Crystal record: CaPtSiN (P4/nmm)

This crystal was built from CaRhSiN (P4/nmm; itself a constructed crystal) by replacing Rh by Pt.

How was it computed?
We optimised the atoms and lattice with plane-wave r2SCAN in our DFT code, keeping the symmetry. For comparison we relaxed it with the hybrid HSE06 (our DFT code) and PBEsol (our DFT code).

Computing times, on virtual CPUs of a shared AMD EPYC server
Method | k-points | One run
r2SCAN (our DFT code) | 9×9×4 | 45 s on 1 CPU
PBEsol (our DFT code) | 9×9×4 | 29 s on 1 CPU
MS-PBEl (VASP) | 9×9×4 | not given
TPSS (VASP) | 9×9×4 | not given
HSE06 (our DFT code) | 7×7×3 | 54 s on 2 CPUs
HISS+SOC (our DFT code) | 7×7×3 | 1.7 min on 8 CPUs
One run is the wall time to compute the 8-atom cell from scratch, at fixed geometry with those k-points, plus any analysis of its bands, orbitals and charges, which differs between methods.

The resistivity is only the part that phonons cause in a perfect, ordered crystal, by the Boltzmann equation with harmonic phonons and no thermal expansion. In tests, half of 74 compounds measured 1.1 to 2 times r2SCAN's value, or 1.2 to 2.1 times PBEsol's, in part from their defects. A quarter measured more, carbides often several times as much, and a few about a third less than was computed. Spin-orbit coupling is left out, and can matter with Pt: in tests with Ta, W, Re, Ir and Pt, leaving it out put the resistivity 4 to 36% low. The mean over directions is the inverse of the mean conductivity, and is near a polycrystal's value. HSE06 tends to make a metal's bands too wide and its moments too large, so a GGA is often nearer to measurement.

Where are the atoms?
The crystal is tetragonal (P4/nmm). Its primitive cell in extended XYZ format, in Å:
8
Lattice="3.8602 0 0 0 3.8602 0 0 0 8.554" pbc="T T T"
N 1.93 0 5.422
N 0 1.93 3.132
Si 1.93 0 7.089
Si 0 1.93 1.465
Ca 1.93 0 3.102
Ca 0 1.93 5.452
Pt 0 0 0
Pt 1.93 1.93 0

What is known of its stability?
At 0 K, r2SCAN finds no imaginary vibration in a supercell of 144 atoms.

What does the calculation predict?
Property | r2SCAN | HSE06 | PBEsol
Formation energy (eV/atom) | −1.175 | −1.103 | −1.104
Volume per atom (Å³) | 15.93 | 15.89 | 15.74
Resistivity from phonons at 300 K (mean over directions), in μΩ cm | 34.4 | n/a | 33.3
Bulk modulus (GPa) | n/a | 135 | 134

It has no band gap in r2SCAN. It has none in HSE06 or HISS+SOC either.